Relaxed structures: P63/mmc Os(10-11) on 6H SiC(10-10)

7 cells of Os(10-11) on 2 of SiC(10-10), with [1-10-1] along [1-210]; the film is strained by +3.3% and −4.4% in the plane and +0.7% along its normal. The learned potential PET-MAD placed the film on the substrate, for up to three pairs of terminations. DFT then relaxed up to 6 Å on each side of the interface, with the rest of the substrate held and the rest of the film rigid, and the same atoms of each slab alone.

The interface (C84Os84Si84), relaxed in r2SCAN+rVV10:
252
Lattice="6.1485 0 0 0 15.0858 0 0 0 43.2" pbc="T T F"
Si 1.538 5.045 6.594
Si 4.612 5.045 6.594
C 1.537 11.921 6.617
C 4.611 11.921 6.617
C 1.533 6.829 6.733
C 4.607 6.829 6.733
Si 1.532 10.199 6.862
Si 4.606 10.199 6.862
Si 3.07 7.479 7.416
Si 6.144 7.479 7.416
C 3.069 9.378 7.449
C 6.144 9.378 7.449
C 0.001 1.846 7.628
C 3.075 1.846 7.628
Si 3.073 0.132 7.754
Si 6.147 0.132 7.754
Si 1.537 2.516 8.328
Si 4.612 2.516 8.328
Si 1.536 12.536 8.325
Si 4.611 12.536 8.325
C 1.538 4.379 8.396
C 4.613 4.379 8.396
C 1.537 14.413 8.356
C 4.611 14.413 8.356
Si 0.001 5.031 9.261
Si 3.075 5.031 9.261
C 3.073 6.912 9.273
C 6.147 6.912 9.273
Si 3.073 10.065 9.289
Si 6.147 10.065 9.289
C 3.073 11.944 9.266
C 6.148 11.944 9.266
Si 1.535 7.527 10.143
Si 4.609 7.527 10.143
C 1.536 9.428 10.146
C 4.61 9.428 10.146
Si 1.537 0.032 10.186
Si 4.611 0.032 10.186
C 1.537 1.903 10.175
C 4.611 1.903 10.175
Si -0.001 2.523 11.039
Si 3.074 2.523 11.039
C 0.001 4.409 11.045
C 3.075 4.409 11.045
Si 0 12.567 11.037
Si 3.074 12.567 11.037
C 0 14.45 11.036
C 3.074 14.45 11.036
Si 1.537 5.031 11.929
Si 4.611 5.031 11.929
C 1.537 6.916 11.929
C 4.611 6.916 11.929
Si 1.537 10.062 11.929
Si 4.611 10.062 11.929
C 1.537 11.948 11.929
C 4.611 11.948 11.929
Si 0 0.004 12.816
Si 3.074 0.004 12.816
C 0 1.895 12.816
C 3.074 1.895 12.816
Si 0 7.547 12.816
Si 3.074 7.547 12.816
C 0 9.438 12.816
C 3.074 9.438 12.816
Si 1.537 2.519 13.704
Si 4.611 2.519 13.704
C 1.537 4.405 13.704
C 4.611 4.405 13.704
Si 1.537 12.574 13.704
Si 4.611 12.574 13.704
C 1.537 14.459 13.704
C 4.611 14.459 13.704
Si 0 5.031 14.591
Si 3.074 5.031 14.591
C 0 6.916 14.591
C 3.074 6.916 14.591
Si 0 10.062 14.591
Si 3.074 10.062 14.591
C 0 11.948 14.591
C 3.074 11.948 14.591
Si 1.537 0.004 15.478
Si 4.611 0.004 15.478
C 1.537 1.895 15.478
C 4.611 1.895 15.478
Si 1.537 7.547 15.478
Si 4.611 7.547 15.478
C 1.537 9.438 15.478
C 4.611 9.438 15.478
Si 0 2.519 16.366
Si 3.074 2.519 16.366
C 0 4.405 16.366
C 3.074 4.405 16.366
Si 0 12.574 16.366
Si 3.074 12.574 16.366
C 0 14.459 16.366
C 3.074 14.459 16.366
Si 1.537 5.031 17.253
Si 4.611 5.031 17.253
C 1.537 6.916 17.253
C 4.611 6.916 17.253
Si 1.537 10.062 17.253
Si 4.611 10.062 17.253
C 1.537 11.948 17.253
C 4.611 11.948 17.253
Si 0 0.004 18.141
Si 3.074 0.004 18.141
C 0 1.895 18.141
C 3.074 1.895 18.141
Si 0 7.547 18.141
Si 3.074 7.547 18.141
C 0 9.438 18.141
C 3.074 9.438 18.141
Si 1.537 2.519 19.028
Si 4.611 2.519 19.028
C 1.537 4.405 19.028
C 4.611 4.405 19.028
Si 1.537 12.574 19.028
Si 4.611 12.574 19.028
C 1.537 14.459 19.028
C 4.611 14.459 19.028
Si 0.01 5.038 19.935
Si 3.076 5.051 19.933
C 0.011 6.923 19.927
C 3.079 6.93 19.935
Si 3.086 10.05 19.949
C 3.077 11.931 19.91
C 6.138 11.936 19.907
Si 0.003 10.055 19.952
Si 4.602 0.006 20.76
C 1.517 1.896 20.8
C 4.617 1.91 20.803
Si 1.542 7.567 20.839
Si 4.627 7.557 20.827
Si 1.52 15.081 20.764
C 1.549 9.446 20.855
C 4.621 9.439 20.889
Si 3.059 2.561 21.627
C 3.061 14.428 21.576
C 6.129 14.437 21.61
Si 0.001 2.547 21.704
C 3.088 4.439 21.74
Si 3.062 12.546 21.675
Si 6.11 12.543 21.671
C 0.038 4.414 21.751
C 1.505 11.918 22.537
Si 4.656 5.073 22.623
C 4.658 6.928 22.59
C 1.537 6.963 22.623
C 4.583 11.893 22.614
Si 1.562 5.107 22.665
Si 1.578 10.03 22.689
Si 4.625 10.017 22.753
C 3.068 1.861 23.317
Si 3.063 15.075 23.288
Si 6.075 15.082 23.345
C 6.09 1.871 23.497
Si 3.114 7.446 23.57
Si 0.003 7.543 23.586
C 3.081 9.321 23.597
C 0.066 9.465 23.635
C 4.549 14.415 24.084
C 1.507 14.565 24.118
Si 1.406 12.726 24.186
Si 4.491 2.597 24.285
Si 1.614 2.063 24.399
C 4.596 4.523 24.396
Si 4.501 12.556 24.387
C 1.732 4.963 24.553
Os 3.359 5.875 25.561
Os 0.723 10.013 25.59
Os 5.175 7.912 25.879
Os 2.635 12.193 26.028
Os 6.019 1.539 26.073
Os 1.623 3.686 26.051
Os 0.881 6.149 26.139
Os 2.665 8.405 26.101
Os 4.335 14.435 26.097
Os 0.043 12.482 26.217
Os 1.751 14.787 26.24
Os 5.182 4.076 26.264
Os 4.462 10.435 26.344
Os 3.497 1.873 26.409
Os 0.688 8.33 27.839
Os 5.04 6.176 27.915
Os 3.277 3.997 28.034
Os 2.412 10.451 27.986
Os 4.239 12.635 28.028
Os 5.966 14.79 27.997
Os 1.531 1.78 28.068
Os 2.523 6.577 28.244
Os 4.3 8.693 28.33
Os 6.064 10.829 28.343
Os 1.685 13.011 28.349
Os 3.424 0.057 28.431
Os 5.184 2.258 28.397
Os 0.744 4.421 28.368
Os 0.591 6.495 30.043
Os 3.233 2.192 30.1
Os 4.978 4.323 30.104
Os 2.353 8.61 30.063
Os 4.113 10.761 30.076
Os 5.881 12.919 30.107
Os 1.476 15.084 30.131
Os 2.47 4.735 30.433
Os 4.227 6.859 30.41
Os 5.989 9.014 30.4
Os 1.613 11.155 30.441
Os 3.357 13.315 30.447
Os 5.112 0.414 30.452
Os 0.717 2.57 30.462
Os 3.161 0.341 32.166
Os 4.917 2.496 32.166
Os 0.525 4.651 32.166
Os 2.282 6.806 32.166
Os 4.039 8.961 32.166
Os 5.796 11.116 32.166
Os 1.404 13.271 32.166
Os 0.643 0.743 32.526
Os 2.4 2.898 32.526
Os 4.157 5.053 32.526
Os 5.914 7.208 32.526
Os 1.522 9.364 32.526
Os 3.279 11.519 32.526
Os 5.035 13.674 32.526
Os 4.848 0.683 34.305
Os 0.456 2.838 34.305
Os 2.213 4.993 34.305
Os 3.97 7.148 34.305
Os 5.726 9.303 34.305
Os 1.334 11.458 34.305
Os 3.091 13.613 34.305
Os 2.333 1.069 34.611
Os 4.09 3.224 34.611
Os 5.847 5.379 34.611
Os 1.455 7.534 34.611
Os 3.211 9.689 34.611
Os 4.968 11.844 34.611
Os 0.576 14 34.611
Os 0.35 1.096 36.33
Os 2.106 3.251 36.33
Os 3.863 5.406 36.33
Os 5.62 7.561 36.33
Os 1.228 9.716 36.33
Os 2.985 11.872 36.33
Os 4.742 14.027 36.33
Os 3.981 1.447 36.614
Os 5.738 3.602 36.614
Os 1.346 5.757 36.614
Os 3.103 7.912 36.614
Os 4.86 10.067 36.614
Os 0.468 12.223 36.614
Os 2.225 14.378 36.614

The strained slab of P63/mmc Os(10-11) alone (Os84), relaxed in r2SCAN+rVV10:
84
Lattice="6.1485 0 0 0 15.0858 0 0 0 24" pbc="T T F"
Os 6.018 1.533 6.707
Os 1.626 3.688 6.707
Os 3.383 5.843 6.707
Os 5.14 7.998 6.707
Os 0.748 10.153 6.707
Os 2.504 12.309 6.707
Os 4.261 14.464 6.707
Os 3.491 1.867 6.995
Os 5.248 4.022 6.995
Os 0.856 6.177 6.995
Os 2.613 8.332 6.995
Os 4.369 10.487 6.995
Os 6.126 12.642 6.995
Os 1.734 14.797 6.995
Os 1.541 1.87 8.693
Os 3.297 4.025 8.693
Os 5.054 6.18 8.693
Os 0.662 8.335 8.693
Os 2.419 10.49 8.693
Os 4.176 12.645 8.693
Os 5.932 14.801 8.693
Os 3.413 0.095 9.022
Os 5.17 2.25 9.022
Os 0.778 4.405 9.022
Os 2.535 6.56 9.022
Os 4.292 8.715 9.022
Os 6.048 10.87 9.022
Os 1.657 13.025 9.022
Os 1.471 0.018 10.785
Os 3.228 2.173 10.785
Os 4.985 4.328 10.785
Os 0.593 6.483 10.785
Os 2.35 8.639 10.785
Os 4.106 10.794 10.785
Os 5.863 12.949 10.785
Os 5.103 0.416 11.136
Os 0.712 2.571 11.136
Os 2.468 4.726 11.136
Os 4.225 6.881 11.136
Os 5.982 9.036 11.136
Os 1.59 11.191 11.136
Os 3.347 13.347 11.136
Os 3.15 0.359 12.861
Os 4.907 2.515 12.861
Os 0.515 4.67 12.861
Os 2.272 6.825 12.861
Os 4.029 8.98 12.861
Os 5.785 11.135 12.861
Os 1.394 13.29 12.861
Os 0.633 0.762 13.221
Os 2.39 2.917 13.221
Os 4.147 5.072 13.221
Os 5.903 7.227 13.221
Os 1.512 9.383 13.221
Os 3.268 11.538 13.221
Os 5.025 13.693 13.221
Os 4.838 0.702 15
Os 0.446 2.857 15
Os 2.203 5.012 15
Os 3.959 7.167 15
Os 5.716 9.322 15
Os 1.324 11.477 15
Os 3.081 13.632 15
Os 2.323 1.088 15.306
Os 4.08 3.243 15.306
Os 5.836 5.398 15.306
Os 1.445 7.553 15.306
Os 3.201 9.708 15.306
Os 4.958 11.863 15.306
Os 0.566 14.018 15.306
Os 0.34 1.115 17.025
Os 2.096 3.27 17.025
Os 3.853 5.425 17.025
Os 5.61 7.58 17.025
Os 1.218 9.735 17.025
Os 2.975 11.89 17.025
Os 4.731 14.046 17.025
Os 3.971 1.466 17.309
Os 5.728 3.621 17.309
Os 1.336 5.776 17.309
Os 3.093 7.931 17.309
Os 4.85 10.086 17.309
Os 0.458 12.241 17.309
Os 2.215 14.396 17.309

The interface (C84Os84Si84), relaxed in r2SCAN+rVV10:
252
Lattice="6.1485 0 0 0 15.0858 0 0 0 44.8" pbc="T T F"
C 1.539 1.813 7.29
C 4.613 1.813 7.29
Si 1.536 0.103 7.361
Si 4.611 0.103 7.361
Si 0 2.552 7.933
Si 3.075 2.552 7.933
C 0.001 14.342 7.944
C 3.075 14.342 7.944
Si 3.072 12.49 8.042
Si 6.147 12.49 8.042
C 3.072 4.348 8.166
C 6.146 4.348 8.166
Si 1.535 5.103 8.78
Si 4.609 5.103 8.78
C 1.536 11.892 8.912
C 4.61 11.892 8.912
C 1.534 6.904 9.034
C 4.608 6.904 9.034
Si 1.535 10.034 9.054
Si 4.609 10.034 9.054
Si 0.001 0.03 9.826
Si 3.075 0.03 9.826
C 0.002 1.878 9.815
C 3.076 1.878 9.815
Si 3.071 7.5 9.751
Si 6.146 7.5 9.751
C 3.072 9.418 9.825
C 6.146 9.418 9.825
Si 1.538 2.534 10.671
Si 4.612 2.534 10.671
C 1.538 4.403 10.695
C 4.612 4.403 10.695
Si 1.536 12.566 10.711
Si 4.611 12.566 10.711
C 1.538 14.433 10.667
C 4.612 14.433 10.667
Si 0 5.029 11.554
Si 3.074 5.029 11.554
C 3.073 6.921 11.599
C 6.148 6.921 11.599
Si 3.073 10.047 11.619
Si 6.147 10.047 11.619
C -0.001 11.932 11.573
C 3.074 11.932 11.573
Si 1.537 0.019 12.47
Si 4.612 0.019 12.47
C 1.537 1.891 12.466
C 4.612 1.891 12.466
Si 1.536 7.52 12.46
Si 4.61 7.52 12.46
C 1.536 9.431 12.468
C 4.61 9.431 12.468
Si 0 2.519 13.352
Si 3.074 2.519 13.352
C 0 4.405 13.352
C 3.074 4.405 13.352
Si 0 12.574 13.352
Si 3.074 12.574 13.352
C 0 14.459 13.352
C 3.074 14.459 13.352
Si 1.537 5.031 14.239
Si 4.611 5.031 14.239
C 1.537 6.916 14.239
C 4.611 6.916 14.239
Si 1.537 10.062 14.239
Si 4.611 10.062 14.239
C 1.537 11.948 14.239
C 4.611 11.948 14.239
Si 0 0.004 15.127
Si 3.074 0.004 15.127
C 0 1.895 15.127
C 3.074 1.895 15.127
Si 0 7.547 15.127
Si 3.074 7.547 15.127
C 0 9.438 15.127
C 3.074 9.438 15.127
Si 1.537 2.519 16.014
Si 4.611 2.519 16.014
C 1.537 4.405 16.014
C 4.611 4.405 16.014
Si 1.537 12.574 16.014
Si 4.611 12.574 16.014
C 1.537 14.459 16.014
C 4.611 14.459 16.014
Si 0 5.031 16.902
Si 3.074 5.031 16.902
C 0 6.916 16.902
C 3.074 6.916 16.902
Si 0 10.062 16.902
Si 3.074 10.062 16.902
C 0 11.948 16.902
C 3.074 11.948 16.902
Si 1.537 0.004 17.789
Si 4.611 0.004 17.789
C 1.537 1.895 17.789
C 4.611 1.895 17.789
Si 1.537 7.547 17.789
Si 4.611 7.547 17.789
C 1.537 9.438 17.789
C 4.611 9.438 17.789
Si 0 2.519 18.677
Si 3.074 2.519 18.677
C 0 4.405 18.677
C 3.074 4.405 18.677
Si 0 12.574 18.677
Si 3.074 12.574 18.677
C 0 14.459 18.677
C 3.074 14.459 18.677
Si 1.537 5.031 19.564
Si 4.611 5.031 19.564
C 1.537 6.916 19.564
C 4.611 6.916 19.564
Si 1.537 10.062 19.564
Si 4.611 10.062 19.564
C 1.537 11.948 19.564
C 4.611 11.948 19.564
Si 3.083 7.545 20.384
Si 6.141 7.551 20.385
C 0.004 9.437 20.401
C 3.079 9.428 20.392
Si 0 -0.001 20.503
C 3.06 1.885 20.493
C 6.123 1.888 20.49
Si 3.075 15.081 20.512
Si 1.511 2.482 21.397
Si 4.583 2.48 21.438
C 1.529 4.374 21.351
C 4.59 4.368 21.354
Si 1.546 12.59 21.365
Si 4.628 12.596 21.378
C 1.533 14.464 21.422
C 4.624 14.474 21.428
C 3.095 6.874 22.105
C 6.13 6.882 22.101
Si 0.018 10.092 22.14
Si 3.101 10.09 22.123
Si 3.06 4.987 22.237
Si 6.132 4.987 22.206
C 3.084 11.956 22.239
C 0.026 11.965 22.278
Si 1.546 7.534 22.847
Si 4.61 7.543 22.926
C 1.573 9.421 22.925
C 4.63 9.42 22.948
C 1.468 1.855 23.201
C 4.545 1.863 23.308
Si 1.534 15.07 23.292
Si 4.604 15.068 23.306
C 6.117 4.343 23.973
C 3.01 4.326 24.07
Si 0.034 12.569 24.138
Si 3.089 12.592 24.065
C 3.077 14.425 24.099
Si 2.933 2.434 24.241
Si 6.114 2.474 24.192
C 0.011 14.453 24.247
C 1.522 6.835 24.496
C 4.547 6.82 24.665
Si 1.574 10.037 24.66
Si 4.645 10.077 24.683
Si 4.614 4.94 24.849
Si 1.45 5.013 24.912
C 4.626 11.912 24.873
C 1.612 11.89 25.001
Si 0.024 7.507 25.21
Si 2.975 7.518 25.408
C 0.039 9.381 25.394
C 3.17 9.36 25.481
Os 6.003 14.855 26.322
Os 1.613 1.993 26.616
Os 3.304 4.094 26.847
Os 4.182 12.687 26.778
Os 4.986 6.305 26.936
Os 3.469 0.092 27.028
Os 5.249 2.2 27.046
Os 2.336 10.675 26.953
Os 1.554 13.112 27.12
Os 0.78 4.493 27.213
Os 0.587 8.485 27.211
Os 5.968 10.912 27.344
Os 4.154 8.828 27.397
Os 2.46 6.646 27.463
Os 1.406 0.164 28.743
Os 3.168 2.264 28.761
Os 4.908 4.449 28.894
Os 5.762 13.078 28.887
Os 0.46 6.556 29.023
Os 3.985 10.985 28.966
Os 2.264 8.788 29.068
Os 5.026 0.552 29.181
Os 0.619 2.664 29.221
Os 3.256 13.521 29.233
Os 2.378 4.761 29.278
Os 1.49 11.373 29.338
Os 4.125 7.011 29.364
Os 5.861 9.217 29.419
Os 3.066 0.472 30.954
Os 4.836 2.603 30.98
Os 0.438 4.74 31.04
Os 5.696 11.294 31.05
Os 1.307 13.429 31.002
Os 2.188 6.911 31.061
Os 3.937 9.079 31.1
Os 0.562 0.856 31.319
Os 2.32 2.989 31.332
Os 4.939 13.822 31.34
Os 4.074 5.146 31.378
Os 5.829 7.308 31.422
Os 1.426 9.509 31.427
Os 3.183 11.665 31.392
Os 4.751 0.804 33.107
Os 0.359 2.959 33.107
Os 2.116 5.114 33.107
Os 3.873 7.269 33.107
Os 5.63 9.424 33.107
Os 1.238 11.579 33.107
Os 2.995 13.734 33.107
Os 2.234 1.206 33.466
Os 3.991 3.361 33.466
Os 5.748 5.516 33.466
Os 1.356 7.671 33.466
Os 3.113 9.827 33.466
Os 4.869 11.982 33.466
Os 0.477 14.137 33.466
Os 0.29 1.146 35.245
Os 2.047 3.301 35.245
Os 3.804 5.456 35.245
Os 5.56 7.611 35.245
Os 1.168 9.766 35.245
Os 2.925 11.921 35.245
Os 4.682 14.076 35.245
Os 3.924 1.532 35.551
Os 5.681 3.687 35.551
Os 1.289 5.842 35.551
Os 3.045 7.997 35.551
Os 4.802 10.152 35.551
Os 0.41 12.307 35.551
Os 2.167 14.463 35.551
Os 1.94 1.559 37.27
Os 3.697 3.714 37.27
Os 5.454 5.869 37.27
Os 1.062 8.024 37.27
Os 2.819 10.18 37.27
Os 4.575 12.335 37.27
Os 0.184 14.49 37.27
Os 5.572 1.91 37.555
Os 1.18 4.065 37.555
Os 2.937 6.22 37.555
Os 4.694 8.375 37.555
Os 0.302 10.53 37.555
Os 2.059 12.686 37.555
Os 3.816 14.841 37.555

The interface (C84Os84Si84), relaxed in r2SCAN+rVV10:
252
Lattice="6.1485 0 0 0 15.0858 0 0 0 44.8" pbc="T T F"
Si 3.066 12.787 7.032
Si 6.14 12.787 7.032
C 1.531 11.799 7.607
C 4.605 11.799 7.607
Si 1.53 9.98 7.853
Si 4.604 9.98 7.853
C 3.067 9.108 8.326
C 6.142 9.108 8.326
C 1.536 5.955 8.354
C 4.61 5.955 8.354
Si 0.001 0.016 8.561
Si 3.075 0.016 8.561
C 3.073 1.814 8.559
C 6.147 1.814 8.559
Si 3.071 7.008 8.582
Si 6.146 7.008 8.582
Si 1.535 2.582 9.164
Si 4.609 2.582 9.164
C 1.535 4.7 9.275
C 4.61 4.7 9.275
Si 1.537 12.525 9.446
Si 4.611 12.525 9.446
C 1.538 14.396 9.387
C 4.612 14.396 9.387
Si 3.074 9.995 10.323
Si 6.148 9.995 10.323
C 0 11.881 10.287
C 3.074 11.881 10.287
Si 3.073 5.052 10.362
Si 6.147 5.052 10.362
C 0.001 6.914 10.439
C 3.075 6.914 10.439
C 1.538 1.963 11.115
C 4.612 1.963 11.115
Si 1.538 0.061 11.159
Si 4.612 0.061 11.159
Si 1.537 7.526 11.236
Si 4.611 7.526 11.236
C 1.537 9.413 11.176
C 4.611 9.413 11.176
Si 0 2.513 12.041
Si 3.074 2.513 12.041
C 0.001 14.475 12.05
C 3.075 14.475 12.05
C 0 4.388 12.095
C 3.074 4.388 12.095
Si 0 12.585 12.087
Si 3.074 12.585 12.087
Si 1.537 5.031 12.97
Si 4.611 5.031 12.97
C 1.537 6.916 12.97
C 4.611 6.916 12.97
Si 1.537 10.062 12.97
Si 4.611 10.062 12.97
C 1.537 11.948 12.97
C 4.611 11.948 12.97
Si 0 0.004 13.857
Si 3.074 0.004 13.857
C 0 1.895 13.857
C 3.074 1.895 13.857
Si 0 7.547 13.857
Si 3.074 7.547 13.857
C 0 9.438 13.857
C 3.074 9.438 13.857
Si 1.537 2.519 14.745
Si 4.611 2.519 14.745
C 1.537 4.405 14.745
C 4.611 4.405 14.745
Si 1.537 12.574 14.745
Si 4.611 12.574 14.745
C 1.537 14.459 14.745
C 4.611 14.459 14.745
Si 0 5.031 15.632
Si 3.074 5.031 15.632
C 0 6.916 15.632
C 3.074 6.916 15.632
Si 0 10.062 15.632
Si 3.074 10.062 15.632
C 0 11.948 15.632
C 3.074 11.948 15.632
Si 1.537 0.004 16.52
Si 4.611 0.004 16.52
C 1.537 1.895 16.52
C 4.611 1.895 16.52
Si 1.537 7.547 16.52
Si 4.611 7.547 16.52
C 1.537 9.438 16.52
C 4.611 9.438 16.52
Si 0 2.519 17.407
Si 3.074 2.519 17.407
C 0 4.405 17.407
C 3.074 4.405 17.407
Si 0 12.574 17.407
Si 3.074 12.574 17.407
C 0 14.459 17.407
C 3.074 14.459 17.407
Si 1.537 5.031 18.295
Si 4.611 5.031 18.295
C 1.537 6.916 18.295
C 4.611 6.916 18.295
Si 1.537 10.062 18.295
Si 4.611 10.062 18.295
C 1.537 11.948 18.295
C 4.611 11.948 18.295
Si 0 0.004 19.182
Si 3.074 0.004 19.182
C 0 1.895 19.182
C 3.074 1.895 19.182
Si 0 7.547 19.182
Si 3.074 7.547 19.182
C 0 9.438 19.182
C 3.074 9.438 19.182
Si 1.537 2.519 20.07
Si 4.611 2.519 20.07
C 1.537 4.405 20.07
C 4.611 4.405 20.07
Si 1.537 12.574 20.07
Si 4.611 12.574 20.07
C 1.537 14.459 20.07
C 4.611 14.459 20.07
Si 3.07 5.051 20.902
Si 6.145 5.056 20.902
C 0.004 6.933 20.969
C 3.07 6.928 20.962
Si 0.021 10.077 21.014
Si 3.092 10.081 21.011
C 0.011 11.954 20.968
C 3.079 11.958 20.961
C 1.518 1.867 21.809
C 4.588 1.868 21.812
Si 1.544 7.596 21.877
Si 4.606 7.579 21.858
C 4.635 9.449 21.922
C 1.566 9.459 21.932
Si 4.611 15.05 21.866
Si 1.54 15.052 21.866
C 3.041 4.386 22.638
C 6.127 4.392 22.63
Si 3.044 2.482 22.676
Si 6.123 2.491 22.653
Si 0.049 12.528 22.835
Si 3.097 12.536 22.819
C 0.007 14.418 22.767
C 3.08 14.426 22.764
Si 4.573 5.037 23.429
Si 1.515 5.081 23.441
C 4.59 6.907 23.623
C 4.646 11.892 23.551
C 1.534 6.939 23.66
C 1.591 11.916 23.65
Si 1.627 10.107 23.823
Si 4.69 10.095 23.805
C 3 1.813 24.412
C 6.073 1.818 24.376
Si 6.129 15.029 24.531
Si 6.122 7.598 24.583
C 0.098 9.436 24.632
Si 3.049 14.983 24.56
Si 3.087 7.502 24.664
C 3.185 9.396 24.689
C 1.412 4.366 25.132
C 4.547 4.242 25.159
Si 4.563 2.356 25.322
Si 1.416 2.454 25.283
Si 5.987 5.309 25.532
C 4.6 14.483 25.6
C 1.509 14.637 25.562
Si 3.021 4.961 25.891
Os 3.669 9.41 26.745
Os 0.259 13.491 26.831
Os 5.636 7.065 27.01
Os 1.946 11.489 27.044
Os 4.6 0.673 27.189
Os 3.031 6.907 27.152
Os 2.876 2.737 27.315
Os 1.183 4.891 27.342
Os 1.183 8.988 27.336
Os 5.579 11.026 27.32
Os 3.915 13.254 27.322
Os 2.02 0.237 27.426
Os 4.78 4.509 27.524
Os 0.348 2.383 27.594
Os 3.635 11.072 29.012
Os 1.885 13.206 29.047
Os 1.062 6.773 29.087
Os 5.389 8.883 29.069
Os 0.126 0.249 29.166
Os 4.528 2.456 29.27
Os 2.816 4.535 29.264
Os 2.887 8.545 29.415
Os 1.121 10.678 29.388
Os 5.506 12.78 29.429
Os 4.644 6.375 29.463
Os 3.754 14.937 29.51
Os 2.01 1.983 29.594
Os 0.27 4.194 29.607
Os 2.712 6.441 31.232
Os 0.941 8.611 31.195
Os 5.339 10.733 31.19
Os 3.574 12.861 31.203
Os 0.082 2.082 31.277
Os 4.467 4.308 31.292
Os 1.826 15.025 31.254
Os 2.818 10.34 31.53
Os 3.71 1.706 31.634
Os 1.955 3.859 31.636
Os 0.192 6.073 31.574
Os 4.588 8.204 31.554
Os 1.061 12.486 31.555
Os 5.454 14.618 31.579
Os 1.755 1.776 33.311
Os 6.146 3.931 33.311
Os 4.39 6.086 33.311
Os 2.633 8.242 33.311
Os 0.876 10.397 33.311
Os 5.268 12.552 33.311
Os 3.511 14.707 33.311
Os 5.386 1.374 33.671
Os 3.629 3.529 33.671
Os 1.873 5.684 33.671
Os 0.116 7.839 33.671
Os 4.508 9.994 33.671
Os 2.751 12.149 33.671
Os 0.994 14.305 33.671
Os 3.442 1.434 35.45
Os 1.685 3.589 35.45
Os 6.077 5.744 35.45
Os 4.32 7.899 35.45
Os 2.564 10.055 35.45
Os 0.807 12.21 35.45
Os 5.199 14.365 35.45
Os 0.927 1.048 35.756
Os 5.319 3.203 35.756
Os 3.562 5.358 35.756
Os 1.806 7.513 35.756
Os 0.049 9.668 35.756
Os 4.441 11.824 35.756
Os 2.684 13.979 35.756
Os 5.092 1.021 37.475
Os 3.336 3.176 37.475
Os 1.579 5.331 37.475
Os 5.971 7.486 37.475
Os 4.214 9.641 37.475
Os 2.457 11.796 37.475
Os 0.7 13.951 37.475
Os 2.576 0.67 37.759
Os 0.819 2.825 37.759
Os 5.211 4.98 37.759
Os 3.454 7.135 37.759
Os 1.697 9.29 37.759
Os 6.089 11.445 37.759
Os 4.332 13.601 37.759
